Relaxed surfaces of Cd2MgSe3 (Cmc21)

Miller indices refer to the conventional cell with roughly a = 12.9 Å, b = 7.4 Å, c = 7.0 Å. A slab's termination, or an adsorbate's site, needn't be the most stable one. Unless it was free, the lattice is the bulk crystal's, which may come from another functional.

A (100) slab (8 Cd, 4 Mg and 12 Se atoms), relaxed in r2SCAN:
24
Lattice="6.9992 0 0 0 7.4418 0 0 0 25.0843" pbc="T T F"
Se 6.178 2.325 7.068
Se 2.678 5.117 7.068
Cd 3.762 2.884 7.727
Cd 0.262 4.558 7.727
Mg 6.926 1.211 9.231
Mg 3.427 6.231 9.231
Se 2.522 1.204 9.34
Se 6.021 6.238 9.34
Se 6.085 2.448 11.362
Se 2.585 4.993 11.362
Cd 3.416 2.462 11.519
Cd 6.915 4.979 11.519
Cd 6.915 1.259 13.565
Cd 3.416 6.183 13.565
Se 2.585 1.273 13.722
Se 6.085 6.169 13.722
Se 6.021 2.517 15.744
Se 2.522 4.925 15.744
Mg 3.427 2.51 15.853
Mg 6.926 4.931 15.853
Cd 0.262 0.837 17.357
Cd 3.762 6.605 17.357
Se 2.678 1.396 18.017
Se 6.178 6.046 18.017

A (110) slab (8 Cd, 4 Mg and 12 Se atoms), relaxed in r2SCAN with the first 8 atoms held:
24
Lattice="6.9992 0 0 0 7.4394 0 0 0 25.1717" pbc="T T F"
Cd 6.995 0.638 11.53
Se 2.657 0.675 11.538
Mg 3.5 3.104 11.522
Se 6.075 3.13 11.476
Se 2.657 4.304 13.634
Cd 6.995 4.329 13.662
Cd 3.495 6.823 13.702
Se 6.157 6.848 13.73
Se 2.73 0.449 7.045
Se 6.233 3.261 7.14
Cd 0.32 1.014 7.731
Cd 3.815 2.671 7.753
Mg 6.975 4.321 9.341
Cd 3.461 6.806 9.329
Se 2.576 4.283 9.436
Se 6.15 6.769 9.383
Se 6.146 3.053 15.825
Se 2.566 0.569 15.892
Mg 6.961 0.606 15.898
Cd 3.459 3.098 15.896
Cd 0.3 4.759 17.47
Mg 3.771 6.433 17.484
Se 2.727 4.255 18.134
Se 6.136 6.966 18.052

A (010) slab (12 Cd, 6 Mg and 18 Se atoms), relaxed in r2SCAN:
36
Lattice="6.9992 0 0 0 12.8841 0 0 0 23.1954" pbc="T T F"
Se 6.128 0 6.978
Se 6.226 4.362 7.05
Se 6.226 8.522 7.05
Mg 3.821 0 7.842
Cd 3.856 4.305 7.919
Cd 3.856 8.579 7.919
Cd 6.857 2.142 8.302
Cd 6.857 10.742 8.302
Mg 6.901 6.442 8.374
Se 2.58 2.102 8.531
Se 2.58 10.782 8.531
Se 2.513 6.442 8.639
Se 5.97 6.442 10.824
Se 6.061 2.1 10.904
Se 6.061 10.784 10.904
Cd 3.393 2.135 11.096
Mg 3.391 6.442 11.083
Cd 3.393 10.749 11.096
Mg 6.89 0 12.112
Cd 6.893 4.307 12.099
Cd 6.893 8.577 12.099
Se 2.561 4.342 12.292
Se 2.561 8.542 12.292
Se 2.47 0 12.371
Se 6.013 0 14.556
Se 6.08 4.34 14.664
Se 6.08 8.545 14.664
Mg 3.401 0 14.821
Cd 3.357 4.3 14.893
Cd 3.357 8.584 14.893
Cd 0.356 2.137 15.276
Cd 0.356 10.747 15.276
Mg 0.321 6.442 15.354
Se 2.726 2.08 16.145
Se 2.726 10.804 16.145
Se 2.628 6.442 16.217

A (310) slab (12 Cd, 6 Mg and 18 Se atoms), relaxed in r2SCAN:
36
Lattice="6.9992 0 0 0 12.8882 0 0 0 23.1742" pbc="T T F"
Se 2.727 3.277 7.04
Se 2.728 11.817 6.955
Se 2.625 7.446 7.071
Cd 0.351 3.248 7.893
Mg 0.299 7.506 7.862
Cd 0.366 11.816 7.861
Cd 3.366 1.082 8.325
Mg 3.396 5.377 8.339
Cd 3.356 9.639 8.295
Se 6.013 5.419 8.521
Se 6.08 9.629 8.517
Se 6.079 1.079 8.617
Se 2.552 5.355 10.823
Se 2.485 1.012 10.897
Se 2.565 9.72 10.896
Mg 6.903 1.057 11.077
Cd 6.882 5.366 11.076
Cd 6.896 9.693 11.08
Cd 3.397 3.189 12.094
Cd 3.383 7.517 12.098
Mg 3.403 11.825 12.097
Se 6.065 3.163 12.278
Se 5.984 11.871 12.277
Se 6.051 7.528 12.351
Se 2.579 11.804 14.557
Se 2.58 3.254 14.657
Se 2.514 7.464 14.653
Mg 6.895 7.506 14.836
Cd 6.866 11.801 14.849
Cd 6.856 3.243 14.88
Cd 3.866 1.066 15.313
Mg 3.799 5.377 15.312
Cd 3.851 9.635 15.281
Se 6.124 5.437 16.104
Se 6.226 9.606 16.134
Se 6.228 1.066 16.219
